Relaxed structures from a DFT study of interstitial H in amorphous In-Zn oxide (In:Zn = 1:3)

They can include metastable forms and reference structures, such as a clean host or a free molecule. Learned potentials proposed many of the starting structures, and made any amorphous part.

A periodic cell (HIn18O81Zn54, charge +1), relaxed in r2SCAN:
154
Lattice="12.4215 0 0 0 12.4215 0 0 0 12.4215" pbc="T T T"
In 9.134 1.026 0.044
Zn 7.323 4.14 0.148
O 3.265 7.185 0.191
Zn 4.822 11.183 0.202
O 10.433 6.585 0.268
Zn 1.343 6.951 0.257
O 10.336 11.76 0.457
O 6.084 0.353 0.555
Zn 10.519 4.57 0.601
O 1.635 4.692 0.572
In 3.828 4.996 0.587
O 0.984 10.242 0.624
Zn 1.013 2.697 0.709
O 5.4 9.292 0.832
O 0.119 0.834 0.862
In 4.412 1.55 1.066
O 7.716 7.082 1.521
O 8.195 10.69 1.548
In 1.847 12.143 1.455
O 5.008 3.482 1.638
O 8.754 4.285 1.591
O 2.455 1.814 1.675
O 11.739 3.464 1.687
Zn 11.051 7.563 1.763
O 0.512 7.02 1.94
O 3.911 11.825 1.946
Zn 6.24 5.902 1.977
In 4.051 8.192 2.016
O 8.749 1.195 2.083
In 7.156 9.011 2.11
Zn 7.222 12.329 2.129
Zn 10.083 11.038 2.253
Zn 11.524 1.464 2.377
O 4.387 6.163 2.441
Zn 0.654 9.418 2.405
In 0.551 5.007 2.546
O 11.101 9.364 2.534
Zn 8.819 5.906 2.778
Zn 8.487 2.921 2.953
O 2.392 8.715 3.13
O 1.219 11.24 3.301
O 10.436 6.614 3.388
Zn 5.109 3.078 3.459
O 2.317 4.343 3.476
O 10.808 12.344 3.512
Zn 2.187 2.354 3.588
O 5.623 8.615 3.602
Zn 4.496 12.326 3.713
O 7.167 5.742 3.848
O 8.283 8.863 3.849
O 0.374 1.757 3.929
O 6.469 11.981 3.889
O 6.909 2.518 4.051
O 3.918 1.663 4.152
Zn 3.826 5.536 4.161
Zn 2.646 10.348 4.231
Zn 9.401 0.71 4.445
In 10.203 8.592 4.421
Zn 0.154 12.31 4.517
O 9.642 2.707 4.634
O 12.297 4.728 4.579
Zn 1.662 7.795 4.746
Zn 6.004 10.219 4.75
Zn 11.6 2.944 4.864
Zn 6.817 4.271 5.012
O 4.857 4.219 5.088
In 7.175 7.539 5.05
O 12.191 8.057 5.11
O 4.216 10.993 5.122
Zn 11.225 6.209 5.22
Zn 6.658 0.969 5.274
Zn 1.666 4.616 5.381
O 2.662 6.381 5.597
Zn 4.062 2.611 5.931
O 9.234 6.986 5.873
O 2.037 9.39 5.941
O 10.345 9.996 5.98
O 8.427 0.424 6.084
O 2.238 3.048 6.232
O 7.094 9.551 6.244
In 12.403 9.747 6.416
O 0.325 11.833 6.375
O 5.727 6.896 6.568
O 5.41 1.47 6.776
O 11.272 2.439 6.799
In 9.189 2.771 6.774
O 7.374 3.843 6.796
Zn 3.489 10.382 6.79
In 8.728 10.843 6.932
Zn 3.764 7.376 6.969
O 11.778 5.908 7.111
Zn 11.572 0.602 7.33
Zn 6.515 5.441 7.613
Zn 1.106 6.039 7.805
In 9.659 6.441 7.829
O 4.499 9.069 7.846
Zn 11.675 4.042 7.879
Zn 1.905 2.685 8.033
In 6.484 8.46 8.048
Zn 4.38 0.579 8.3
In 6.55 2.443 8.297
O 9.807 4.376 8.301
O 10.26 11.856 8.272
O 3.181 11.514 8.368
O 0.712 1.144 8.524
O 2.482 7.083 8.487
O 0.307 9.777 8.488
O 7.662 6.771 8.569
Zn 1.269 11.635 8.619
O 8.572 2.081 8.713
O 0.956 4.271 8.735
O 7.904 9.975 8.796
O 3.446 2.136 9.045
O 5.898 4.284 9.145
O 6.049 0.67 9.393
H 0.543 1.466 9.424
O 10.451 7.519 9.377
Zn 1.036 8.293 9.458
Zn 4.011 10.06 9.491
Zn 11.255 10.651 9.469
Zn 9.334 0.508 9.577
Zn 9.113 8.771 9.925
Zn 6.874 11.327 9.86
Zn 4.303 3.629 10.056
O 5.469 7.455 10.094
In 9.416 3.573 10.251
Zn 6.603 5.847 10.385
O 2.583 9.106 10.411
In 3.438 7.085 10.461
O 0.328 11.658 10.521
Zn 2.898 1.356 10.824
In 1.025 4.49 10.836
O 3.196 4.998 10.805
O 0.729 6.8 10.812
O 5.385 10.489 10.757
O 10.421 1.66 10.853
Zn 11.139 6.53 10.852
O 10.484 9.8 10.981
O 8.261 12.086 10.997
O 1.196 2.352 11.121
O 11.233 4.507 11.102
O 8.332 5.256 11.101
Zn 6.315 1.346 11.245
Zn 1.917 10.627 11.34
Zn 12.159 0.954 11.377
O 4.552 2.29 11.51
Zn 6.04 8.739 11.465
O 7.987 8.684 11.542
O 7.866 2.541 11.61
O 3.014 12.136 11.871
Zn 8.876 10.476 12.068
Zn 8.56 6.913 12.198
Zn 11.742 10.663 12.201
O 5.865 5.414 12.388

A periodic cell (HIn18O81Zn54, charge +1), relaxed in HSE06:
154
Lattice="12.4215 0 0 0 12.4215 0 0 0 12.4215" pbc="T T T"
In 9.129 1.021 0.016
Zn 7.356 4.141 0.149
O 3.271 7.174 0.194
Zn 4.826 11.184 0.203
O 10.437 6.595 0.278
Zn 1.355 6.911 0.265
O 10.322 11.762 0.455
O 6.072 0.362 0.553
Zn 10.524 4.582 0.606
O 1.65 4.685 0.565
In 3.837 4.991 0.588
O 0.972 10.26 0.619
Zn 1.01 2.693 0.705
O 5.39 9.288 0.842
O 0.114 0.827 0.856
In 4.395 1.543 1.051
In 1.847 12.147 1.44
O 7.708 7.093 1.524
O 4.957 3.462 1.641
O 8.761 4.29 1.608
O 8.185 10.681 1.55
O 2.445 1.802 1.667
O 11.749 3.473 1.685
Zn 11.072 7.549 1.791
O 0.515 6.975 1.945
O 3.903 11.845 1.935
O 8.749 1.204 2.034
Zn 6.239 5.912 1.985
In 4.049 8.187 2.015
In 7.151 9.01 2.116
Zn 7.228 12.336 2.12
Zn 10.074 11.036 2.248
Zn 11.526 1.454 2.373
O 4.384 6.168 2.435
Zn 0.652 9.456 2.404
In 0.559 4.985 2.55
O 11.104 9.366 2.547
Zn 8.811 5.921 2.781
Zn 8.5 2.897 2.953
O 2.389 8.714 3.117
O 1.233 11.257 3.288
O 10.421 6.631 3.409
Zn 5.111 3.057 3.456
O 2.312 4.335 3.475
O 10.791 12.347 3.515
Zn 2.188 2.346 3.576
O 5.628 8.612 3.591
Zn 4.493 12.32 3.707
O 8.285 8.849 3.847
O 0.364 1.762 3.926
O 7.167 5.751 3.857
O 6.461 11.985 3.878
O 6.915 2.518 4.047
O 3.911 1.653 4.154
Zn 3.824 5.534 4.153
Zn 2.641 10.34 4.226
In 10.198 8.591 4.426
Zn 9.428 0.698 4.512
Zn 0.155 12.313 4.5
O 12.295 4.731 4.577
O 9.64 2.691 4.664
Zn 6.007 10.218 4.738
Zn 1.661 7.808 4.753
Zn 11.606 2.948 4.879
Zn 6.808 4.267 5.006
In 7.184 7.538 5.048
O 4.856 4.216 5.069
O 12.186 8.072 5.117
O 4.215 10.98 5.112
Zn 11.24 6.222 5.23
Zn 6.663 0.965 5.272
Zn 1.669 4.617 5.369
O 2.664 6.386 5.59
Zn 4.058 2.617 5.919
O 9.234 6.987 5.891
O 2.02 9.411 5.935
O 10.335 9.973 5.995
O 8.405 0.367 6.092
O 2.242 3.067 6.247
O 7.098 9.537 6.232
In 12.391 9.752 6.415
O 0.291 11.83 6.357
O 5.744 6.89 6.562
O 5.414 1.487 6.78
O 11.264 2.453 6.818
In 9.202 2.834 6.79
O 7.381 3.855 6.792
Zn 3.498 10.367 6.783
In 8.724 10.823 6.931
Zn 3.78 7.349 6.976
O 11.789 5.916 7.125
Zn 11.565 0.605 7.336
Zn 6.532 5.447 7.63
Zn 1.115 6.024 7.84
In 9.66 6.459 7.835
O 4.514 9.056 7.84
Zn 11.673 4.061 7.894
Zn 1.901 2.684 8.038
In 6.493 8.46 8.022
Zn 4.387 0.589 8.303
In 6.559 2.446 8.285
O 9.804 4.4 8.315
O 10.251 11.858 8.271
O 3.198 11.507 8.359
O 0.72 1.128 8.514
O 2.492 7.08 8.501
O 0.312 9.778 8.477
O 7.662 6.793 8.566
Zn 1.283 11.624 8.6
O 8.574 2.105 8.694
O 0.953 4.266 8.756
O 7.89 9.977 8.778
O 3.439 2.131 9.049
O 5.901 4.27 9.141
O 6.061 0.687 9.387
H 0.566 1.435 9.417
O 10.435 7.513 9.387
Zn 1.062 8.303 9.459
Zn 4.018 10.045 9.483
Zn 11.261 10.659 9.459
Zn 9.324 0.528 9.561
Zn 9.101 8.776 9.927
Zn 6.868 11.332 9.858
Zn 4.3 3.625 10.053
O 5.455 7.438 10.118
In 9.416 3.584 10.255
Zn 6.588 5.834 10.404
O 2.593 9.105 10.42
In 3.438 7.078 10.475
O 0.329 11.661 10.514
Zn 2.89 1.361 10.828
O 10.413 1.668 10.845
In 1.028 4.488 10.845
O 3.199 4.999 10.808
O 0.735 6.788 10.812
O 5.387 10.486 10.752
Zn 11.147 6.531 10.86
O 10.476 9.814 10.964
O 8.261 12.09 10.985
O 1.186 2.357 11.118
O 11.231 4.505 11.104
O 8.334 5.261 11.102
Zn 6.309 1.358 11.245
Zn 1.913 10.628 11.344
Zn 12.152 0.963 11.372
O 4.543 2.287 11.509
Zn 6.038 8.741 11.468
O 7.984 8.686 11.542
O 7.877 2.545 11.591
O 3.011 12.136 11.87
Zn 8.872 10.48 12.065
Zn 8.568 6.922 12.211
Zn 11.731 10.682 12.186
O 5.871 5.389 12.409

A periodic cell (HIn18O81Zn54, net moment 1 μB), relaxed in r2SCAN:
154
Lattice="12.4215 0 0 0 12.4215 0 0 0 12.4215" pbc="T T T"
In 9.301 1.093 0.056
Zn 7.324 4.168 0.135
O 3.203 7.318 0.193
Zn 1.263 7.71 0.216
O 10.389 6.587 0.281
Zn 4.778 11.135 0.305
O 0.902 9.806 0.495
O 10.295 11.749 0.542
O 1.734 4.503 0.611
Zn 10.543 4.567 0.624
In 3.767 5.18 0.591
O 5.924 0.361 0.662
Zn 1.036 2.523 0.672
O 0.201 0.684 0.849
O 5.435 9.269 0.806
In 4.459 1.81 0.973
O 7.681 7.053 1.525
In 1.898 12.074 1.515
O 11.766 3.396 1.644
O 8.755 4.298 1.587
O 8.143 10.695 1.553
O 2.566 1.698 1.722
O 5.039 3.653 1.7
O 0.483 6.968 1.829
Zn 11.036 7.51 1.807
Zn 6.191 5.869 1.987
In 4.025 8.312 2.037
O 8.727 1.224 2.062
In 7.148 8.988 2.101
Zn 7.23 12.361 2.113
O 3.752 11.233 2.155
Zn 11.601 1.37 2.332
Zn 10.023 10.992 2.31
In 0.65 4.975 2.433
O 4.348 6.26 2.449
Zn 0.559 9.407 2.463
O 11.025 9.324 2.587
Zn 8.779 5.902 2.788
Zn 8.466 2.941 2.943
O 2.307 8.652 3.129
O 1.117 11.182 3.297
O 10.386 6.598 3.438
Zn 5.062 3.062 3.495
O 2.362 4.295 3.487
O 10.779 12.343 3.52
Zn 2.195 2.321 3.593
O 5.607 8.644 3.609
Zn 4.477 12.312 3.612
O 0.385 1.735 3.927
O 7.118 5.748 3.857
O 8.251 8.882 3.855
O 6.446 12.023 3.861
O 6.888 2.543 4.039
Zn 2.695 10.339 4.1
O 3.917 1.622 4.188
Zn 3.821 5.55 4.153
Zn 9.381 0.752 4.425
O 12.342 4.715 4.48
In 10.15 8.554 4.484
Zn 0.12 12.3 4.529
O 9.625 2.74 4.617
Zn 6.013 10.261 4.731
Zn 11.586 2.96 4.804
Zn 1.658 7.779 4.776
Zn 6.774 4.279 5.026
In 7.129 7.558 5.048
O 4.813 4.214 5.113
O 12.173 8.05 5.115
O 4.219 11.006 5.083
Zn 11.303 6.182 5.177
Zn 6.628 0.991 5.261
Zn 1.664 4.557 5.377
O 2.649 6.351 5.611
O 9.161 7.041 5.905
O 2.018 9.409 5.879
Zn 3.992 2.623 5.991
O 10.335 10.011 5.988
O 8.409 0.454 6.067
O 7.075 9.595 6.25
O 2.188 3.056 6.37
In 12.401 9.764 6.385
O 0.31 11.859 6.384
O 5.719 6.894 6.572
Zn 3.527 10.299 6.699
O 5.417 1.515 6.764
O 11.261 2.483 6.756
In 9.181 2.791 6.768
O 7.372 3.862 6.798
In 8.72 10.875 6.936
Zn 3.763 7.332 6.984
O 11.777 5.883 7.072
Zn 11.553 0.655 7.37
Zn 6.539 5.459 7.626
Zn 1.104 5.999 7.822
In 9.672 6.464 7.827
O 4.493 9.042 7.84
Zn 11.676 4.034 7.904
In 6.487 8.47 8.047
Zn 4.393 0.598 8.248
Zn 1.715 2.563 8.16
O 3.236 11.505 8.201
In 6.533 2.468 8.314
O 9.807 4.398 8.308
O 10.21 11.884 8.276
O 0.327 9.851 8.448
Zn 1.304 11.757 8.399
O 2.449 7.107 8.477
O 7.668 6.792 8.579
O 0.525 1.109 8.67
O 8.555 2.112 8.716
O 0.919 4.297 8.824
O 7.897 9.985 8.8
O 3.456 2.175 8.975
O 5.875 4.311 9.139
O 6.055 0.662 9.37
O 10.466 7.53 9.387
Zn 1.02 8.354 9.416
Zn 4.013 10.115 9.443
Zn 11.289 10.701 9.459
Zn 9.293 0.531 9.591
Zn 6.87 11.319 9.843
Zn 9.135 8.8 9.939
Zn 4.242 3.676 10.016
H 2.391 12.372 9.964
O 5.445 7.473 10.077
In 9.428 3.604 10.254
Zn 6.559 5.86 10.394
O 2.584 9.176 10.367
In 3.399 7.161 10.459
Zn 12.376 1.159 10.629
O 0.274 11.61 10.621
O 5.367 10.517 10.748
Zn 2.98 1.298 10.769
O 10.47 1.694 10.79
O 3.207 5.079 10.807
O 0.734 6.939 10.843
In 1.056 4.57 10.937
Zn 11.168 6.572 10.892
O 10.415 9.914 10.953
O 11.254 4.541 11.128
O 8.305 5.262 11.088
O 8.184 12.183 11.057
O 1.363 2.421 11.155
Zn 6.426 1.238 11.267
Zn 1.881 10.673 11.332
O 4.62 2.266 11.396
Zn 6.037 8.761 11.428
O 7.98 8.695 11.545
O 7.904 2.538 11.658
O 3.065 12.082 12.05
Zn 8.852 10.52 12.08
Zn 8.535 6.92 12.196
Zn 11.754 10.822 12.215
O 5.836 5.438 12.362

A periodic cell (HIn18O81Zn54, net moment 1 μB), relaxed in HSE06:
154
Lattice="12.4215 0 0 0 12.4215 0 0 0 12.4215" pbc="T T T"
O 5.853 5.397 0.005
Zn 7.359 4.178 0.127
O 3.276 7.209 0.214
O 10.418 6.62 0.269
Zn 1.355 6.924 0.285
Zn 5.12 11.124 0.463
O 6.089 0.427 0.607
Zn 10.497 4.606 0.579
O 1.622 4.776 0.566
In 3.804 5.01 0.594
O 0.989 10.362 0.65
O 10.184 11.769 0.557
Zn 0.788 2.573 0.661
O 12.419 0.714 0.834
O 5.418 9.239 0.866
In 4.329 1.572 0.975
O 7.705 7.086 1.527
O 2.356 1.787 1.577
O 4.867 3.455 1.635
O 11.708 3.484 1.644
O 8.739 4.319 1.601
O 8.091 10.702 1.572
In 1.711 12.169 1.59
Zn 11.037 7.551 1.793
O 3.825 11.879 1.796
O 8.891 1.286 2.011
Zn 6.226 5.896 1.983
O 0.496 7.024 1.964
In 4.043 8.164 2.049
In 7.165 8.984 2.142
Zn 7.331 0.027 2.151
Zn 11.335 1.304 2.329
Zn 9.986 10.948 2.305
Zn 0.633 9.402 2.373
In 0.539 4.986 2.505
O 4.369 6.152 2.465
O 11.083 9.347 2.575
Zn 8.796 5.92 2.794
Zn 8.5 2.933 2.956
O 2.378 8.7 3.13
Zn 5.045 3.008 3.442
O 10.404 6.627 3.419
O 1.187 11.207 3.369
Zn 2.103 2.333 3.507
O 2.272 4.308 3.466
O 5.621 8.618 3.603
O 10.706 12.24 3.596
Zn 4.452 12.3 3.626
O 0.275 1.708 3.835
O 6.416 12.007 3.826
O 7.139 5.749 3.858
O 8.287 8.865 3.867
O 6.875 2.497 3.985
O 3.814 1.611 4.103
Zn 3.779 5.497 4.168
Zn 2.605 10.292 4.275
O 12.261 4.711 4.537
In 10.196 8.579 4.463
Zn 0.082 12.297 4.535
Zn 9.414 0.693 4.595
O 9.603 2.686 4.661
Zn 6.016 10.24 4.735
Zn 11.579 2.924 4.83
Zn 1.646 7.767 4.755
Zn 6.75 4.239 4.968
O 4.8 4.155 5.062
In 7.169 7.539 5.057
O 12.188 8.064 5.123
O 4.203 10.986 5.067
Zn 11.239 6.204 5.223
Zn 6.626 0.961 5.253
Zn 1.617 4.557 5.362
O 2.616 6.335 5.62
Zn 3.951 2.567 5.906
O 9.21 6.992 5.89
O 2.049 9.35 5.976
O 8.331 0.347 6.113
O 10.331 9.931 6.051
O 7.088 9.54 6.234
O 2.137 2.997 6.254
In 12.4 9.731 6.437
O 0.296 11.809 6.372
O 5.707 6.898 6.549
O 5.373 1.488 6.735
O 7.349 3.859 6.75
O 11.258 2.482 6.787
In 9.197 2.888 6.788
Zn 3.522 10.383 6.766
Zn 3.759 7.363 6.976
In 8.721 10.826 6.955
O 11.791 5.945 7.115
Zn 11.593 0.637 7.371
Zn 6.52 5.451 7.585
Zn 1.157 6.006 7.786
In 9.663 6.507 7.839
O 4.523 9.075 7.838
Zn 11.674 4.088 7.874
In 6.495 8.463 8.022
Zn 1.719 2.574 8.053
In 6.522 2.455 8.239
Zn 4.359 0.62 8.271
O 9.795 4.438 8.288
O 3.21 11.514 8.334
O 10.24 11.862 8.268
O 7.643 6.78 8.548
O 2.5 7.086 8.509
O 0.334 9.787 8.485
Zn 1.284 11.702 8.526
O 0.597 1.107 8.64
O 8.536 2.141 8.667
O 0.946 4.29 8.757
O 7.85 9.995 8.803
O 3.44 2.228 8.932
O 5.915 4.298 9.12
O 6.028 0.705 9.371
O 10.416 7.567 9.398
Zn 1.072 8.304 9.444
Zn 9.273 0.543 9.511
Zn 4.013 10.033 9.465
Zn 11.29 10.668 9.467
Zn 6.837 11.359 9.85
Zn 4.304 3.687 10
Zn 9.141 8.883 9.965
O 5.46 7.484 10.116
In 9.404 3.623 10.218
Zn 6.607 5.872 10.351
O 2.609 9.109 10.43
Zn 12.312 1.207 10.505
In 3.445 7.099 10.489
O 0.343 11.655 10.527
Zn 2.854 1.553 10.692
O 10.435 1.706 10.727
In 1.025 4.569 10.848
O 3.21 5.028 10.815
O 0.73 6.83 10.823
O 5.322 10.586 10.825
Zn 11.141 6.574 10.858
O 10.467 9.944 11.001
O 8.212 12.171 10.989
O 11.213 4.542 11.079
O 8.324 5.3 11.09
H 3.937 11.841 11.062
Zn 6.368 1.367 11.239
O 1.227 2.479 11.175
Zn 1.839 10.588 11.343
O 4.566 2.291 11.444
O 3.09 12.161 11.421
Zn 6.034 8.779 11.453
O 7.913 2.579 11.59
O 7.971 8.733 11.557
Zn 8.855 10.534 12.078
Zn 8.553 6.959 12.201
Zn 11.77 11.153 12.211
In 9.24 1.097 12.383

A periodic cell (HIn18O81Zn54, charge -1), relaxed in r2SCAN:
154
Lattice="12.4215 0 0 0 12.4215 0 0 0 12.4215" pbc="T T T"
In 9.284 1.09 0.022
Zn 7.34 4.176 0.156
O 3.201 7.318 0.196
Zn 1.248 7.666 0.208
O 10.388 6.59 0.273
O 0.83 9.713 0.448
Zn 4.754 11.144 0.352
O 10.306 11.757 0.509
O 1.727 4.512 0.616
Zn 10.534 4.566 0.604
In 3.751 5.186 0.601
O 5.895 0.395 0.66
Zn 1.032 2.531 0.71
O 5.432 9.28 0.813
O 0.227 0.669 0.854
In 4.485 1.888 1.015
O 7.651 7.03 1.522
O 8.138 10.689 1.526
O 11.75 3.391 1.624
O 8.76 4.29 1.596
In 1.941 12.127 1.586
O 2.586 1.745 1.764
O 5.07 3.693 1.799
O 0.475 6.942 1.828
Zn 11.039 7.509 1.801
O 8.707 1.233 2.019
Zn 6.173 5.813 2.023
In 4.034 8.301 2.045
In 7.153 8.975 2.097
Zn 7.226 12.36 2.098
O 3.77 11.219 2.238
Zn 11.568 1.364 2.294
Zn 10.015 10.973 2.266
In 0.631 4.958 2.445
Zn 0.563 9.406 2.428
O 4.33 6.253 2.467
O 11.025 9.322 2.582
Zn 8.772 5.898 2.786
Zn 8.454 2.926 2.953
O 2.298 8.631 3.109
O 1.114 11.157 3.283
O 10.38 6.599 3.418
O 2.341 4.293 3.493
O 10.746 12.327 3.47
Zn 5.025 3.009 3.583
O 5.627 8.613 3.605
Zn 2.175 2.315 3.737
Zn 4.499 12.312 3.682
O 8.267 8.853 3.843
O 0.34 1.724 3.883
O 7.117 5.723 3.867
O 6.481 11.993 3.852
O 6.884 2.525 4.052
Zn 2.719 10.32 4.075
Zn 3.813 5.508 4.163
O 3.894 1.592 4.261
Zn 9.398 0.738 4.437
O 12.304 4.708 4.479
In 10.17 8.555 4.479
Zn 0.081 12.284 4.476
O 9.614 2.72 4.619
Zn 6.038 10.232 4.729
Zn 11.583 2.94 4.829
Zn 1.65 7.764 4.761
Zn 6.742 4.262 5.045
In 7.153 7.533 5.054
O 12.172 8.032 5.126
O 4.25 10.941 5.08
O 4.779 4.188 5.179
Zn 11.265 6.17 5.185
Zn 6.642 0.948 5.27
Zn 1.638 4.579 5.386
O 2.641 6.34 5.621
O 9.207 6.988 5.884
O 2.026 9.384 5.854
O 10.338 9.967 6.021
O 8.446 0.435 6.074
Zn 3.983 2.624 6.181
O 2.046 2.941 6.199
O 7.113 9.564 6.24
O 0.267 11.851 6.306
In 0.008 9.775 6.385
O 5.749 6.873 6.581
O 5.466 1.381 6.737
Zn 3.514 10.295 6.694
O 11.225 2.468 6.767
In 9.143 2.756 6.783
O 7.359 3.87 6.806
In 8.738 10.873 6.946
Zn 3.781 7.317 6.98
O 11.79 5.855 7.083
Zn 11.618 0.643 7.348
Zn 6.589 5.473 7.683
Zn 1.117 5.978 7.825
In 9.704 6.458 7.827
O 4.501 9.013 7.839
Zn 11.683 3.997 7.912
In 6.496 8.482 8.043
Zn 1.8 2.567 8.099
O 3.209 11.444 8.181
In 6.41 2.472 8.271
O 9.807 4.388 8.31
O 10.229 11.899 8.273
O 3.789 2.629 8.391
Zn 4.233 0.667 8.453
O 2.461 7.087 8.477
O 0.327 9.825 8.451
O 0.567 1.15 8.643
O 7.721 6.849 8.574
O 8.467 2.113 8.72
Zn 1.358 11.767 8.653
O 0.945 4.262 8.811
O 7.88 10.021 8.806
O 5.962 4.352 9.209
O 5.98 0.696 9.431
O 10.483 7.542 9.385
Zn 1.02 8.33 9.409
Zn 4.008 10.123 9.429
Zn 11.295 10.694 9.425
Zn 9.264 0.541 9.554
H 2.823 0.568 9.61
Zn 6.827 11.362 9.836
Zn 4.224 3.713 9.95
Zn 9.128 8.801 9.921
O 5.463 7.47 10.102
In 9.378 3.602 10.235
O 2.586 9.156 10.359
Zn 6.537 5.847 10.456
In 3.414 7.161 10.457
Zn 12.37 1.198 10.575
O 0.367 11.628 10.56
O 10.456 1.696 10.757
O 3.205 5.085 10.813
O 0.729 6.903 10.829
O 5.349 10.52 10.752
In 1.052 4.572 10.932
Zn 11.157 6.559 10.881
O 10.42 9.936 10.922
Zn 2.909 1.241 11.001
O 8.18 12.185 11.04
O 11.239 4.534 11.11
O 8.31 5.273 11.113
O 1.334 2.436 11.188
Zn 6.375 1.29 11.269
O 4.534 2.326 11.404
Zn 6.042 8.788 11.428
Zn 1.902 10.6 11.406
O 7.988 8.703 11.543
O 7.881 2.547 11.657
Zn 8.853 10.53 12.047
O 3.017 11.998 12.144
Zn 8.534 6.934 12.205
Zn 11.772 10.85 12.167
O 5.819 5.408 12.387

A periodic cell (HIn18O81Zn54, charge -1), relaxed in HSE06:
154
Lattice="12.4215 0 0 0 12.4215 0 0 0 12.4215" pbc="T T T"
Zn 7.372 4.165 0.16
O 3.205 7.298 0.199
Zn 1.25 7.632 0.209
O 10.389 6.604 0.273
O 0.796 9.665 0.425
Zn 4.745 11.149 0.374
O 10.306 11.746 0.488
O 1.735 4.517 0.616
Zn 10.535 4.581 0.61
In 3.753 5.178 0.607
O 5.885 0.405 0.662
Zn 1.031 2.541 0.714
O 5.417 9.28 0.825
O 0.231 0.689 0.874
In 4.485 1.893 1.002
O 7.638 7.039 1.517
O 8.132 10.681 1.526
O 11.757 3.416 1.632
O 8.763 4.295 1.613
In 1.947 12.165 1.593
O 2.6 1.76 1.76
O 5.038 3.675 1.809
O 0.475 6.919 1.831
Zn 11.051 7.508 1.813
O 8.707 1.243 1.959
Zn 6.176 5.812 2.029
In 4.041 8.279 2.044
In 7.151 8.975 2.096
Zn 7.233 12.365 2.094
Zn 11.565 1.381 2.301
Zn 10.018 10.981 2.252
O 3.76 11.264 2.251
In 0.631 4.954 2.449
Zn 0.57 9.427 2.408
O 4.334 6.247 2.46
O 11.03 9.33 2.588
Zn 8.768 5.916 2.784
Zn 8.475 2.898 2.953
O 2.311 8.637 3.09
O 1.119 11.167 3.255
O 10.374 6.615 3.422
O 2.33 4.306 3.492
O 10.728 12.343 3.462
Zn 5.031 2.997 3.595
O 5.636 8.611 3.591
Zn 2.177 2.331 3.738
Zn 4.505 12.322 3.709
O 8.275 8.825 3.829
O 0.339 1.734 3.887
O 7.122 5.731 3.873
O 6.483 12.003 3.85
Zn 2.727 10.329 4.049
O 6.896 2.531 4.052
Zn 3.811 5.51 4.161
O 3.884 1.599 4.276
Zn 0.08 12.284 4.444
Zn 9.437 0.722 4.515
O 12.295 4.719 4.479
In 10.173 8.557 4.474
O 9.619 2.704 4.645
Zn 6.04 10.23 4.716
Zn 1.651 7.795 4.762
Zn 11.596 2.948 4.851
Zn 6.739 4.263 5.045
In 7.169 7.53 5.047
O 12.168 8.046 5.133
O 4.255 10.928 5.079
O 4.782 4.194 5.171
Zn 11.27 6.186 5.195
Zn 6.659 0.955 5.276
Zn 1.632 4.606 5.376
O 2.65 6.363 5.605
O 2.005 9.423 5.833
O 9.225 6.979 5.887
O 10.327 9.943 6.029
O 8.431 0.387 6.09
Zn 3.975 2.644 6.186
O 2.038 2.979 6.211
O 7.126 9.549 6.217
O 0.213 11.85 6.269
In 12.418 9.786 6.383
O 5.769 6.87 6.569
O 5.479 1.412 6.738
Zn 3.505 10.291 6.69
O 11.218 2.479 6.788
In 9.159 2.816 6.799
O 7.373 3.89 6.806
In 8.74 10.855 6.945
Zn 3.796 7.296 6.983
O 11.805 5.861 7.099
Zn 11.618 0.64 7.352
Zn 6.612 5.488 7.703
In 9.711 6.473 7.826
O 4.514 9.002 7.826
Zn 11.681 4.015 7.923
Zn 1.12 5.964 7.876
In 6.504 8.49 8.001
Zn 1.791 2.564 8.101
O 3.225 11.438 8.183
In 6.427 2.478 8.263
O 9.805 4.411 8.324
O 10.22 11.896 8.271
Zn 4.25 0.667 8.445
O 3.771 2.612 8.395
O 0.33 9.823 8.44
O 2.474 7.081 8.488
O 0.569 1.133 8.642
O 7.731 6.889 8.554
O 8.475 2.138 8.702
Zn 1.382 11.765 8.695
O 0.938 4.253 8.84
O 7.863 10.024 8.78
O 5.956 4.341 9.2
O 5.998 0.71 9.418
O 10.468 7.531 9.389
Zn 1.048 8.34 9.405
Zn 4.013 10.099 9.422
Zn 11.293 10.691 9.407
Zn 9.258 0.559 9.534
H 2.821 0.539 9.619
Zn 6.819 11.36 9.833
Zn 4.218 3.696 9.947
Zn 9.099 8.786 9.912
O 5.444 7.444 10.131
In 9.378 3.611 10.239
O 2.596 9.145 10.37
Zn 6.495 5.813 10.493
In 3.409 7.143 10.469
Zn 12.367 1.191 10.573
O 0.364 11.612 10.565
O 10.45 1.702 10.747
O 5.349 10.516 10.745
O 3.206 5.075 10.819
O 0.735 6.883 10.82
In 1.056 4.564 10.947
Zn 11.163 6.554 10.881
O 10.394 9.934 10.889
Zn 2.894 1.225 11.012
O 8.178 12.186 11.023
O 11.234 4.529 11.116
O 8.3 5.274 11.108
O 1.326 2.434 11.193
Zn 6.374 1.293 11.265
O 4.526 2.308 11.401
Zn 6.029 8.788 11.429
Zn 1.892 10.577 11.433
O 7.976 8.702 11.54
O 7.894 2.545 11.633
Zn 8.842 10.527 12.037
Zn 11.744 10.795 12.136
Zn 8.535 6.936 12.209
O 3 11.98 12.16
In 9.283 1.071 12.409
O 5.819 5.368 12.41
